Relaxed point defects in Ca5AuCu4N5 (P42/m)

Each is one defect in a periodic cell, named by the atoms that it adds and removes. Nearby atoms may have rearranged, and its site needn't be the most stable one. Unless it was free, the lattice is the bulk crystal's, which may come from another functional.

One N vacancy (Au4Ca20Cu16N19, charge +1), relaxed in r2SCAN:
59
Lattice="0 8.3313 -6.741 8.3313 0 -6.741 -8.3313 0 -6.741" pbc="T T T"
N -0.904 6.523 -16.881
Au 0.022 8.319 -16.848
Ca 0.784 5.717 -15.238
Ca -2.475 7.473 -15.167
Cu 1.713 3.305 -13.483
N 0.052 4.124 -13.481
Cu -1.605 4.969 -13.482
N -3.246 5.795 -13.483
N 4.821 5.926 -13.482
Cu -4.896 6.619 -13.483
Cu 3.143 6.786 -13.482
N -6.525 7.429 -13.482
Au 0.404 8.118 -13.483
Au 8.311 8.329 -13.483
Ca 2.543 0.834 -11.818
Ca -0.864 2.498 -11.796
Ca -4.158 4.195 -11.791
Ca 4.148 4.173 -11.808
Ca -7.5 5.814 -11.821
Ca -2.474 7.472 -11.797
Ca 5.764 7.501 -11.789
Ca 0.787 5.72 -11.728
Cu 4.99 1.646 -10.152
Cu 6.613 4.91 -10.152
N -4.168 0.004 -10.09
Cu -3.341 1.645 -10.072
N 0.895 1.812 -10.127
N -2.525 3.275 -10.095
N 5.806 3.276 -10.127
Cu -6.617 3.42 -10.102
Cu 1.714 3.421 -10.117
Cu -1.717 4.909 -10.068
N -5.814 5.059 -10.11
N 2.516 5.059 -10.113
N -0.903 6.522 -10.087
Cu -5.029 6.712 -10.074
Cu 3.303 6.712 -10.15
Au 0.021 8.318 -10.11
Ca 2.542 0.973 -8.512
Ca -5.79 0.835 -8.407
Ca -0.834 2.493 -8.411
Ca 7.467 2.499 -8.429
Ca -4.185 4.173 -8.415
Ca 4.171 4.196 -8.433
Ca 0.831 5.815 -8.402
Ca -2.566 7.499 -8.434
N -1.559 0.773 -6.74
N 6.488 0.905 -6.741
Cu -3.269 1.616 -6.742
Cu 4.864 1.717 -6.742
N -4.936 2.467 -6.741
N 3.226 2.574 -6.741
Cu 1.57 3.381 -6.742
N -0.119 4.213 -6.742
Cu -1.785 5.065 -6.742
Ca -0.835 2.496 -5.073
Ca 2.545 0.969 -4.975
N -4.168 0.004 -3.391
N 0.895 1.812 -3.369

One N vacancy (Au4Ca20Cu16N19, charge -1), loosely relaxed in r2SCAN:
59
Lattice="0 8.3313 -6.741 8.3313 0 -6.741 -8.3313 0 -6.741" pbc="T T T"
N -0.88 6.51 -16.858
Au 0.003 8.324 -16.823
Ca 0.848 5.797 -15.158
Ca -2.516 7.498 -15.145
Cu 1.636 3.411 -13.482
N -0.038 4.182 -13.482
Cu -1.675 4.985 -13.483
N -3.299 5.806 -13.482
N 5.087 5.863 -13.482
Cu 3.296 6.516 -13.482
Cu -4.928 6.62 -13.483
N -6.53 7.437 -13.483
Ca 2.533 0.861 -11.81
Ca -0.849 2.516 -11.804
Ca -4.166 4.183 -11.8
Ca 4.151 4.197 -11.817
Ca -7.495 5.79 -11.817
Ca 0.847 5.797 -11.807
Ca -2.513 7.497 -11.819
Ca 5.808 7.477 -11.803
N -5.824 5.061 -10.155
Cu 3.322 6.702 -10.163
N -4.163 0 -10.1
Cu -3.345 1.644 -10.118
Cu 4.985 1.645 -10.105
N 0.913 1.8 -10.148
N -2.524 3.274 -10.112
N 5.806 3.275 -10.111
Cu -6.628 3.422 -10.112
Cu 1.706 3.42 -10.105
Cu -1.719 4.91 -10.117
Cu 6.614 4.91 -10.105
N 2.506 5.062 -10.069
N -0.877 6.508 -10.11
Cu -5.01 6.703 -10.059
Au 0 8.325 -10.138
Ca 2.546 0.887 -8.451
Ca -5.8 0.862 -8.417
Ca -0.87 2.451 -8.386
Ca 7.481 2.514 -8.42
Ca -4.182 4.196 -8.407
Ca 4.165 4.188 -8.423
Ca 0.834 5.79 -8.407
Ca -2.525 7.479 -8.422
Au -8.328 0.005 -6.743
Au 0.328 0.064 -6.745
N -1.883 0.82 -6.743
N 6.521 0.89 -6.74
Cu -3.474 1.676 -6.741
Cu 4.927 1.727 -6.742
N 3.305 2.546 -6.743
N -5.068 2.59 -6.74
Cu 1.625 3.279 -6.742
N -0.016 4.097 -6.742
Cu -1.614 5.016 -6.741
Ca -0.867 2.451 -5.097
Ca 2.548 0.894 -5.029
N -4.165 0.001 -3.384
N 0.912 1.8 -3.342

One Ca vacancy (Au4Ca19Cu16N20, charge -2), loosely relaxed in r2SCAN:
59
Lattice="0 8.3313 -6.741 8.3313 0 -6.741 -8.3313 0 -6.741" pbc="T T T"
N -0.838 6.513 -16.863
N -4.165 8.32 -16.835
N 4.336 8.246 -16.603
Ca 0.856 5.814 -15.193
Ca -2.511 7.476 -15.166
N -6.592 7.254 -13.796
Cu 1.671 3.351 -13.511
N 0.006 4.166 -13.496
Cu -1.641 4.989 -13.452
N -3.285 5.803 -13.506
Cu -4.936 6.616 -13.485
N 1.812 7.471 -13.526
Au -8.264 8.315 -13.45
Au -0.023 8.33 -13.456
N 5.07 5.844 -13.441
Cu 3.418 6.635 -13.44
Ca 0.887 5.797 -11.853
Ca -0.776 2.509 -11.766
Ca 4.141 4.08 -11.842
Ca -4.191 4.176 -11.841
Ca -7.44 5.878 -11.847
Ca -2.614 7.509 -11.758
Ca 5.839 7.494 -11.764
Cu -3.353 1.644 -10.15
N -2.574 3.304 -10.172
Cu -6.64 3.43 -10.168
Cu 1.733 3.353 -10.183
Cu -1.737 4.929 -10.185
Cu 6.614 4.924 -10.151
N 2.559 5.004 -10.181
N -5.838 5.084 -10.175
N -0.807 6.474 -10.186
Cu 3.362 6.659 -10.166
Au 0.012 0.059 -10.126
Cu 4.977 1.62 -10.081
N 5.799 3.277 -10.104
Cu -4.978 6.723 -10.119
N 0.688 1.932 -9.805
Ca 2.519 0.863 -8.526
Ca -4.152 4.267 -8.495
Ca 0.829 5.673 -8.51
Ca 7.478 2.517 -8.395
Ca 4.161 4.159 -8.446
Ca -2.407 7.471 -8.36
Ca -5.801 0.843 -8.344
Ca -0.994 2.545 -8.342
N -4.989 2.677 -6.985
N 3.276 2.509 -6.758
N -1.865 0.846 -6.681
N 6.57 0.924 -6.678
Cu -3.46 1.723 -6.737
Cu 4.934 1.712 -6.698
Cu 1.629 3.321 -6.698
N -0.026 4.129 -6.695
Cu -1.648 4.988 -6.669
Ca 2.526 0.848 -5.051
Ca -0.868 2.504 -5.024
Au -0.016 0.002 -3.412
N 0.909 1.799 -3.304

One Cu vacancy (Au4Ca20Cu15N20, charge -1), loosely relaxed in r2SCAN:
59
Lattice="0 8.3313 -6.741 8.3313 0 -6.741 -8.3313 0 -6.741" pbc="T T T"
N -0.905 6.523 -16.844
N 4.156 8.327 -16.837
Ca -2.523 7.49 -15.169
Ca 0.89 5.85 -15.126
Cu 1.616 3.348 -13.483
N -0.014 4.172 -13.481
Cu -1.656 4.978 -13.481
N -3.282 5.805 -13.481
N 5.114 5.773 -13.481
Cu -4.919 6.609 -13.481
N -6.515 7.445 -13.483
N 1.806 7.433 -13.481
Au -0.015 8.324 -13.481
Ca 2.524 0.873 -11.786
Ca -0.856 2.518 -11.799
Ca -4.167 4.149 -11.791
Ca 4.182 4.237 -11.843
Ca -7.481 5.8 -11.8
Ca 0.89 5.851 -11.836
Ca 5.762 7.418 -11.831
Ca -2.522 7.489 -11.793
Cu -4.992 6.69 -10.167
Au -0.013 0.002 -10.131
Cu -3.347 1.636 -10.108
Cu 4.984 1.637 -10.118
N 0.897 1.809 -10.107
N -2.527 3.273 -10.112
N 5.807 3.271 -10.11
Cu -6.615 3.419 -10.106
Cu 1.719 3.418 -10.11
Cu -1.706 4.907 -10.119
Cu 6.626 4.906 -10.107
N -5.807 5.06 -10.094
N 2.525 5.061 -10.13
N -0.906 6.524 -10.117
Cu 3.34 6.69 -10.056
N 4.158 8.326 -10.127
Ca 2.514 0.785 -8.397
Ca -5.807 0.873 -8.439
Ca -0.857 2.517 -8.405
Ca 7.475 2.517 -8.425
Ca 4.165 4.149 -8.431
Ca -4.15 4.239 -8.38
Ca 0.848 5.803 -8.423
Ca -2.573 7.419 -8.391
Au -8.322 0.007 -6.74
N -1.857 0.92 -6.741
N 6.514 0.854 -6.745
Cu -3.463 1.712 -6.74
Cu 4.942 1.722 -6.737
N 3.301 2.489 -6.741
N -5.075 2.57 -6.741
Cu 1.691 3.34 -6.741
N 0.057 4.136 -6.742
Cu -1.583 4.987 -6.741
Ca 2.514 0.784 -5.085
Ca -0.851 2.516 -5.078
N 0.903 1.805 -3.384
Au -0.015 0.002 -3.347

One Au vacancy (Au3Ca20Cu16N20, charge -1), relaxed in r2SCAN:
59
Lattice="0 8.3313 -6.741 8.3313 0 -6.741 -8.3313 0 -6.741" pbc="T T T"
N -0.896 6.53 -16.954
Ca 0.846 5.785 -15.177
Ca -2.54 7.479 -15.18
Cu 1.665 3.356 -13.484
N 0.011 4.133 -13.485
Cu -1.617 4.987 -13.482
N -3.256 5.793 -13.485
N 5.05 5.811 -13.485
Cu -4.907 6.64 -13.483
Cu 3.407 6.601 -13.482
N 1.808 7.433 -13.487
N -6.532 7.451 -13.485
Ca -0.866 2.436 -11.858
Ca -7.464 5.893 -11.858
Ca 2.48 0.799 -11.841
Ca -4.165 4.165 -11.817
Ca 4.164 4.165 -11.79
Ca 0.847 5.786 -11.792
Ca -2.537 7.477 -11.787
Ca 5.849 7.53 -11.84
N 0.899 1.797 -10.215
Cu -6.633 3.414 -10.182
Cu -1.697 4.916 -10.183
Au 0.002 8.33 -10.198
Cu -3.35 1.645 -10.115
Cu 4.98 1.646 -10.114
N -2.516 3.278 -10.107
N 5.813 3.279 -10.118
N -5.815 5.051 -10.109
N 2.513 5.051 -10.119
Cu -4.982 6.685 -10.116
Cu 3.348 6.685 -10.115
Au -0.005 0.001 -10.031
Cu 1.694 3.415 -10.044
Cu 6.631 4.917 -10.045
N -0.9 6.532 -10.009
Ca -5.851 0.8 -8.386
Ca 2.535 0.854 -8.441
Ca 7.462 2.436 -8.369
Ca -0.847 2.545 -8.435
Ca -4.167 4.166 -8.438
Ca 4.162 4.166 -8.41
Ca 0.866 5.893 -8.369
Ca -2.483 7.532 -8.386
Au -0.001 -0.001 -6.742
N -1.81 0.898 -6.744
N 6.529 0.879 -6.741
Cu -3.409 1.731 -6.742
Cu 4.905 1.69 -6.742
N -5.052 2.52 -6.743
N 3.253 2.538 -6.743
Cu 1.616 3.345 -6.742
N -0.013 4.197 -6.743
Cu -1.667 4.974 -6.741
Ca -0.847 2.546 -5.051
Ca 2.537 0.852 -5.048
N -4.167 0 -3.373
N 4.164 -0.001 -3.373
N 0.896 1.801 -3.27

One interstitial N atom (Au4Ca20Cu16N21, charge +1), loosely relaxed in r2SCAN:
61
Lattice="0 8.3313 -6.741 8.3313 0 -6.741 -8.3313 0 -6.741" pbc="T T T"
N -0.86 6.626 -16.873
N 3.795 8.092 -16.392
Ca -2.525 7.526 -15.24
Ca 0.781 5.799 -15.14
N -3.281 5.799 -13.562
Cu 3.399 6.609 -13.572
Cu 1.649 3.35 -13.518
N -0.005 4.159 -13.497
Cu -1.652 4.968 -13.525
N 5.056 5.824 -13.525
Cu -4.913 6.622 -13.525
N -6.517 7.448 -13.499
N 1.797 7.426 -13.411
Ca -2.366 7.396 -11.983
Ca -7.495 5.828 -11.853
Ca 2.537 0.854 -11.835
Ca -0.837 2.524 -11.845
Ca -4.165 4.163 -11.829
Ca 4.168 4.234 -11.845
Ca 0.853 5.8 -11.81
Ca 5.809 7.508 -11.843
Cu 5.264 1.848 -10.341
Cu -3.342 1.647 -10.165
N 0.997 1.827 -10.195
N -2.517 3.266 -10.156
N -5.892 4.891 -10.183
Cu 6.699 5.034 -10.18
Au 0.02 0.076 -10.149
Cu -6.7 3.322 -10.063
Cu 1.706 3.467 -10.113
N 5.901 3.458 -10.099
Cu -1.712 4.893 -10.141
N 2.532 5.085 -10.14
N -0.974 6.521 -10.122
Cu 3.352 6.707 -10.12
Au -0.023 8.287 -10.113
Cu -5.252 6.501 -9.938
Ca -0.842 2.551 -8.477
Ca 4.175 4.193 -8.46
Ca -2.523 7.494 -8.457
Ca -5.796 0.838 -8.448
Ca 7.501 2.521 -8.432
Ca -4.16 4.113 -8.443
Ca 0.849 5.835 -8.446
Ca 2.375 0.957 -8.308
N -1.779 0.941 -6.858
Au 0.003 0.004 -6.781
N 6.524 0.904 -6.777
Cu 4.919 1.726 -6.773
N -5.047 2.53 -6.76
Cu 1.668 3.395 -6.786
N 0.017 4.199 -6.794
Cu -1.641 5 -6.802
Cu -3.396 1.736 -6.737
N 3.293 2.56 -6.728
Ca -0.768 2.561 -5.153
Ca 2.535 0.834 -5.05
N -3.781 0.258 -3.899
N 0.876 1.726 -3.452
N 4.174 0.009 -3.407
Au 0.005 0.011 -0.035

One interstitial N atom (Au4Ca20Cu16N21, charge -1), loosely relaxed in r2SCAN:
61
Lattice="0 8.3313 -6.741 8.3313 0 -6.741 -8.3313 0 -6.741" pbc="T T T"
N -0.91 6.537 -16.833
Ca 0.814 5.822 -15.146
Ca -2.632 7.536 -15.113
Au 0.016 0.027 -13.481
Cu 1.649 3.369 -13.484
N -0.012 4.173 -13.483
Cu -1.68 4.959 -13.48
N -3.378 5.608 -13.485
N 5.076 5.871 -13.484
Cu -4.956 6.603 -13.481
Cu 3.403 6.62 -13.479
N -6.688 7.193 -13.489
N 1.783 7.422 -13.488
Au -0.034 8.317 -13.481
Ca 2.611 0.807 -11.853
Ca -2.633 7.534 -11.852
Ca -0.838 2.525 -11.814
Ca -4.212 4.128 -11.785
Ca 4.191 4.223 -11.789
Ca -7.517 5.764 -11.773
Ca 0.818 5.823 -11.821
Ca 5.82 7.503 -11.785
Au 0.008 0.006 -10.152
Cu -3.35 1.655 -10.164
Cu 1.73 3.407 -10.212
Cu -1.728 4.933 -10.161
Cu 3.328 6.697 -10.169
Cu 4.981 1.654 -10.064
N 0.864 1.834 -10.055
N -2.522 3.285 -10.138
N 5.809 3.284 -10.085
Cu 6.603 4.932 -10.082
N -5.834 5.067 -10.092
N 2.499 5.067 -10.135
N -0.904 6.533 -10.121
Cu -5.005 6.698 -10.055
N 4.151 0.012 -10.019
Cu -6.605 3.408 -10.019
Ca 0.813 5.761 -8.454
Ca -5.724 0.806 -8.372
Ca 2.483 0.85 -8.432
Ca 7.493 2.525 -8.414
Ca -0.839 2.581 -8.448
Ca 4.119 4.129 -8.441
Ca -4.141 4.223 -8.438
Ca -2.51 7.502 -8.441
N -4.185 0.008 -6.741
N 6.527 0.922 -6.745
N -1.67 1.136 -6.744
Cu -3.398 1.74 -6.741
Cu 4.909 1.729 -6.74
N 3.236 2.483 -6.743
N -4.973 2.741 -6.741
Cu 1.629 3.354 -6.742
N -0.012 4.174 -6.743
Cu -1.648 5.006 -6.739
Ca 2.485 0.848 -5.053
Ca -0.838 2.58 -5.037
N 4.151 0.012 -3.462
N 0.866 1.832 -3.43
Au 0.004 0.007 -3.345

One interstitial N atom (Au4Ca20Cu16N21, charge -3), loosely relaxed in r2SCAN:
61
Lattice="0 8.3313 -6.741 8.3313 0 -6.741 -8.3313 0 -6.741" pbc="T T T"
N -0.868 6.517 -16.833
N 4.169 8.321 -16.822
Ca -2.58 7.397 -15.18
Ca 0.87 5.807 -15.143
Cu 1.618 3.33 -13.483
N -0.003 4.19 -13.483
Cu -1.662 4.964 -13.486
N -3.334 5.692 -13.484
N 5.114 6.066 -13.486
Cu -4.937 6.546 -13.485
Cu 3.472 6.798 -13.482
N 1.761 7.367 -13.492
N -6.49 7.458 -13.482
Ca 4.29 4.109 -11.921
Ca 2.56 0.81 -11.817
Ca -0.806 2.533 -11.806
Ca -4.179 4.114 -11.792
Ca -7.465 5.844 -11.808
Ca 0.873 5.807 -11.83
Ca -2.575 7.397 -11.793
Ca 5.865 7.525 -11.794
Cu -3.32 1.626 -10.153
N 0.979 1.771 -10.209
N -2.5 3.266 -10.208
Cu -1.712 4.92 -10.17
Cu 3.36 6.665 -10.164
N 4.169 8.321 -10.15
Cu 5.014 1.626 -10.077
Cu -6.643 3.427 -10.145
Cu 1.689 3.426 -10.086
Cu 6.62 4.92 -10.054
N -5.812 5.051 -10.104
N 2.517 5.052 -10.123
N -0.867 6.517 -10.147
Cu -4.968 6.665 -10.063
Au -0.042 0.039 -10.04
N 5.831 3.266 -10.014
Ca -5.772 0.811 -8.411
Ca 2.503 0.84 -8.425
Ca 7.525 2.531 -8.419
Ca 4.149 4.114 -8.434
Ca 0.864 5.845 -8.422
Ca -2.466 7.527 -8.437
Ca -0.948 2.607 -8.295
Ca -4.04 4.107 -8.303
N -1.93 0.521 -6.752
Au 0.012 0.069 -6.74
N 6.62 0.998 -6.739
Cu -3.406 1.622 -6.742
Cu 4.932 1.632 -6.743
N -5.168 2.393 -6.745
N 3.32 2.478 -6.742
N -2.477 3.343 -6.737
Cu 1.717 3.362 -6.745
N 0.165 4.31 -6.746
Cu -1.604 5.108 -6.743
Au -0.001 8.28 -6.745
Ca -0.945 2.61 -5.189
Ca 2.502 0.841 -5.063
Au -0.04 0.04 -3.448
N 0.981 1.771 -3.272

One interstitial N atom (Au4Ca20Cu16N21, charge -2, atomic moments summing to 0.8 μB), loosely relaxed in r2SCAN:
61
Lattice="0 8.3313 -6.741 8.3313 0 -6.741 -8.3313 0 -6.741" pbc="T T T"
N -0.862 6.513 -16.84
N 4.167 8.322 -16.825
Ca -2.576 7.397 -15.187
Ca 0.882 5.805 -15.147
Cu 1.634 3.34 -13.484
N 0.009 4.196 -13.484
Cu -1.65 4.97 -13.486
N -3.324 5.701 -13.484
N 5.125 6.055 -13.485
Cu -4.934 6.55 -13.485
Cu 3.468 6.773 -13.483
N 1.774 7.396 -13.489
N -6.485 7.461 -13.481
Ca 4.287 4.139 -11.896
Ca 2.549 0.818 -11.797
Ca -0.804 2.532 -11.807
Ca -4.183 4.117 -11.791
Ca -7.454 5.844 -11.792
Ca 0.884 5.806 -11.824
Ca -2.572 7.396 -11.784
Ca 5.865 7.527 -11.787
Cu -3.325 1.628 -10.155
N 0.967 1.774 -10.2
N -2.501 3.266 -10.208
Cu -6.641 3.423 -10.151
Cu -1.707 4.917 -10.174
Cu 3.358 6.667 -10.161
Cu 5.007 1.628 -10.075
Cu 1.69 3.424 -10.079
Cu 6.623 4.918 -10.051
N -5.805 5.046 -10.101
N 2.525 5.047 -10.127
N -0.86 6.512 -10.135
Cu -4.972 6.666 -10.067
N 4.166 8.322 -10.146
Au -0.036 0.033 -10.035
N 5.83 3.266 -10.018
Ca -5.783 0.819 -8.43
Ca 2.506 0.841 -8.428
Ca 7.527 2.53 -8.419
Ca 4.145 4.117 -8.436
Ca 0.876 5.844 -8.436
Ca -2.467 7.528 -8.442
Ca -0.954 2.567 -8.331
Ca -4.043 4.136 -8.33
Au -0.006 0.041 -6.741
N -1.945 0.546 -6.749
N 6.609 0.986 -6.74
Cu 4.923 1.635 -6.745
Cu -3.421 1.656 -6.741
N -5.155 2.401 -6.744
N 3.301 2.473 -6.743
N -2.467 3.34 -6.741
Cu 1.683 3.341 -6.744
N 0.151 4.323 -6.744
Cu -1.595 5.083 -6.743
Au 0.013 8.294 -6.745
Ca -0.952 2.571 -5.154
Ca 2.505 0.841 -5.06
Au -0.035 0.033 -3.451
N 0.968 1.774 -3.283

One interstitial Ca atom (Au4Ca21Cu16N20, charge +2), relaxed in r2SCAN:
61
Lattice="0 8.3313 -6.741 8.3313 0 -6.741 -8.3313 0 -6.741" pbc="T T T"
N -0.885 6.543 -16.901
Ca 0.824 5.873 -15.179
Ca -2.529 7.448 -15.189
Cu 1.62 3.29 -14.284
Cu -4.907 6.545 -13.551
Cu -1.606 4.936 -13.535
N -3.246 5.764 -13.478
N 5.061 5.808 -13.5
Cu 3.396 6.596 -13.53
N -6.538 7.349 -13.487
N 1.805 7.487 -13.476
N 0.07 4.118 -13.397
Ca 2.583 0.568 -11.813
Ca -1.116 2.428 -11.817
Ca 1.661 3.375 -11.815
Ca -4.212 4.154 -11.806
Ca 4.43 4.206 -11.812
Ca -7.507 5.761 -11.816
Ca 0.756 6.059 -11.815
Ca -2.533 7.457 -11.799
Ca 5.795 7.451 -11.801
N 0.909 1.868 -10.268
N 2.467 4.921 -10.233
N -0.94 6.517 -10.155
Au 0.005 0.041 -10.079
Cu -3.401 1.581 -10.061
Cu 4.986 1.622 -10.092
N -2.605 3.246 -10.123
N 5.864 3.251 -10.126
Cu -1.728 4.877 -10.079
N -5.851 5.032 -10.148
Cu 3.315 6.579 -10.093
N 4.133 8.241 -10.123
N -4.159 8.289 -10.118
Cu -6.664 3.401 -9.951
Cu 6.679 4.906 -10.046
Cu -4.981 6.635 -10.04
Cu 1.696 3.36 -9.318
Ca -5.804 0.738 -8.457
Ca 2.536 0.774 -8.443
Ca -0.941 2.494 -8.434
Ca 7.419 2.474 -8.428
Ca -4.146 4.166 -8.438
Ca 4.243 4.162 -8.437
Ca 0.805 5.835 -8.435
Ca -2.536 7.452 -8.449
Cu 4.885 1.689 -6.863
Cu 1.632 3.328 -6.902
Au -0.033 0.035 -6.813
Cu -3.486 1.704 -6.817
Cu -1.634 4.977 -6.847
Au -0.004 8.316 -6.769
N 6.48 0.833 -6.739
N -1.867 0.895 -6.716
N -5.143 2.531 -6.654
N 3.266 2.522 -6.744
N -0.01 4.136 -6.744
Ca 2.546 0.85 -5.074
Ca -0.828 2.491 -5.082
N 0.933 1.771 -3.485
Au -0.04 0.015 -3.28

One interstitial Cu atom (Au4Ca20Cu17N20, charge +1), relaxed in r2SCAN:
61
Lattice="0 8.3313 -6.741 8.3313 0 -6.741 -8.3313 0 -6.741" pbc="T T T"
N -0.921 6.613 -16.914
Ca 0.818 5.925 -15.197
Ca -2.524 7.532 -15.176
Cu 1.607 3.467 -13.915
Cu -4.922 6.573 -13.692
Cu -1.647 5.049 -13.62
Cu 3.404 6.63 -13.594
N -0.022 4.231 -13.54
N -3.287 5.821 -13.456
N -6.58 7.278 -13.461
N 1.814 7.502 -13.456
N 5.046 5.824 -13.446
Cu 1.94 2.499 -11.876
Ca -0.952 2.601 -11.862
Ca -4.2 4.191 -11.788
Ca -7.53 5.697 -11.818
Ca 0.924 5.787 -11.826
Ca -2.422 7.428 -11.785
Ca 5.774 7.514 -11.784
Ca 4.219 4.24 -11.735
N 0.949 1.899 -10.339
Au 0.066 0.053 -10.181
N -0.789 6.482 -10.226
N -4.187 0.043 -10.089
Cu 5.047 1.625 -10.096
Cu -3.366 1.68 -10.059
N -2.533 3.305 -10.112
N 5.833 3.302 -10.129
Cu 6.677 4.94 -10.063
N -5.829 5.071 -10.119
N 2.559 5.08 -10.066
Cu -1.725 4.944 -10.032
Cu 3.347 6.723 -9.972
N -4.018 8.25 -10.018
Cu -6.616 3.424 -9.863
Cu -4.884 6.611 -9.866
Cu 1.716 3.483 -9.766
Ca -5.84 0.84 -8.399
Ca 2.575 0.86 -8.438
Ca -0.879 2.506 -8.44
Ca 7.456 2.514 -8.447
Ca -4.129 4.148 -8.386
Ca 4.228 4.153 -8.412
Ca 0.804 5.818 -8.427
Ca -2.425 7.479 -8.389
Cu 1.632 3.329 -6.915
Au -0.011 0.041 -6.773
N -1.854 0.925 -6.751
Cu 4.92 1.719 -6.78
N -0.031 4.121 -6.753
Cu -1.664 4.972 -6.804
Au -8.314 0.004 -6.744
N 6.538 0.915 -6.682
Cu -3.487 1.713 -6.67
N 3.284 2.541 -6.732
N -5.148 2.567 -6.616
Ca -0.847 2.514 -5.078
Ca -5.598 0.205 -5
Ca 2.519 0.887 -5.042
N 0.897 1.834 -3.451
Au 0.012 0.013 -3.311

One interstitial Au atom (Au5Ca20Cu16N20, charge +1), loosely relaxed in r2SCAN:
61
Lattice="0 8.3313 -6.741 8.3313 0 -6.741 -8.3313 0 -6.741" pbc="T T T"
N -0.923 6.605 -16.959
Ca 0.816 5.95 -15.217
Ca -2.525 7.537 -15.176
Cu 1.617 3.53 -13.986
Cu -4.929 6.551 -13.803
Cu -1.65 5.063 -13.655
N -0.019 4.263 -13.564
Cu 3.406 6.635 -13.644
N -3.294 5.831 -13.455
N -6.602 7.22 -13.498
N 5.056 5.856 -13.443
N 1.828 7.519 -13.439
Au 1.997 2.352 -11.853
Ca -0.963 2.639 -11.855
Ca -4.217 4.211 -11.804
Ca -7.587 5.662 -11.835
Ca 0.951 5.787 -11.834
Ca -2.394 7.424 -11.781
Ca 5.767 7.531 -11.783
Ca 4.231 4.262 -11.749
Ca -5.57 8.205 -11.691
N 0.778 1.97 -10.154
N -5.847 5.116 -10.157
N -0.76 6.481 -10.244
N -4.189 0.051 -10.084
Au 0.049 0.052 -10.12
Cu 5.039 1.618 -10.082
Cu -3.367 1.69 -10.064
N -2.563 3.334 -10.141
N 5.83 3.297 -10.144
Cu 6.671 4.937 -10.051
N 2.575 5.079 -10.062
Cu -1.734 4.964 -10.048
N -3.979 8.225 -9.98
Cu -6.627 3.459 -9.892
Cu 3.345 6.728 -9.925
Cu 1.712 3.508 -9.655
Cu -4.821 6.575 -9.744
Ca -5.845 0.852 -8.395
Ca 2.582 0.868 -8.424
Ca -0.923 2.518 -8.425
Ca 7.455 2.516 -8.446
Ca 4.244 4.139 -8.416
Ca -4.105 4.168 -8.415
Ca 0.776 5.809 -8.441
Ca -2.381 7.5 -8.367
Cu 1.625 3.331 -6.916
Au -0.008 0.033 -6.775
Cu 4.924 1.729 -6.76
N -5.076 2.666 -6.783
N -0.055 4.099 -6.752
Cu -1.677 4.969 -6.808
Au -8.307 0.003 -6.733
N -1.855 0.903 -6.72
N 6.552 0.94 -6.66
Cu -3.48 1.705 -6.72
N 3.28 2.543 -6.73
Ca -0.856 2.497 -5.073
Ca 2.524 0.894 -5.034
N 0.91 1.845 -3.43
Au 0.018 0.023 -3.323

N in place of one Ca atom (Au4Ca19Cu16N21, charge +1), loosely relaxed in r2SCAN:
60
Lattice="0 8.3313 -6.741 8.3313 0 -6.741 -8.3313 0 -6.741" pbc="T T T"
N -0.867 6.522 -16.913
N -4.167 8.312 -16.797
Ca 0.823 5.875 -15.236
Ca -2.49 7.453 -15.179
Cu 1.599 3.425 -13.807
N -6.588 7.295 -13.71
N -0.017 4.153 -13.504
Cu -1.642 5.022 -13.475
N -3.283 5.828 -13.472
Cu 3.391 6.583 -13.458
N 1.819 7.473 -13.528
Au 0.013 8.32 -13.465
N 5.017 5.746 -13.433
Cu -4.943 6.616 -13.446
Ca -0.812 2.509 -11.76
Ca -4.188 4.156 -11.809
Ca 0.876 5.779 -11.817
Ca -7.434 5.858 -11.815
Ca 5.805 7.472 -11.758
Ca 4.185 4.109 -11.701
Ca -2.555 7.477 -11.749
Cu 1.734 3.359 -10.172
N 2.557 5.004 -10.173
N -0.81 6.462 -10.163
Au 0.012 0.05 -10.142
Cu 5.024 1.597 -10.065
N -2.577 3.293 -10.127
N 5.791 3.279 -10.098
Cu -1.752 4.926 -10.118
Cu 6.645 4.908 -10.085
N -5.822 5.077 -10.128
Cu -4.949 6.706 -10.093
Cu 3.347 6.658 -10.119
Au -0.004 8.313 -10.106
Cu -3.378 1.65 -10.03
Cu -6.586 3.404 -9.95
N 0.714 1.912 -9.893
N -3.988 8.245 -9.921
Ca 2.536 0.877 -8.565
Ca -4.141 4.27 -8.495
Ca 0.836 5.691 -8.49
Ca -5.865 0.72 -8.41
Ca 7.424 2.484 -8.408
Ca -0.912 2.568 -8.385
Ca 4.16 4.172 -8.413
Ca -2.431 7.437 -8.347
N 3.283 2.512 -6.756
N -5.08 2.634 -6.757
N -1.769 0.919 -6.698
Cu -3.362 1.633 -6.74
Cu 4.928 1.704 -6.729
Cu 1.633 3.316 -6.733
N -0.009 4.151 -6.694
Cu -1.666 4.951 -6.675
Au 0.022 8.279 -6.715
N 6.538 0.874 -6.643
N -5.103 1.599 -6.011
Ca 2.544 0.859 -5.055
Ca -0.797 2.543 -4.99
N 0.88 1.81 -3.356
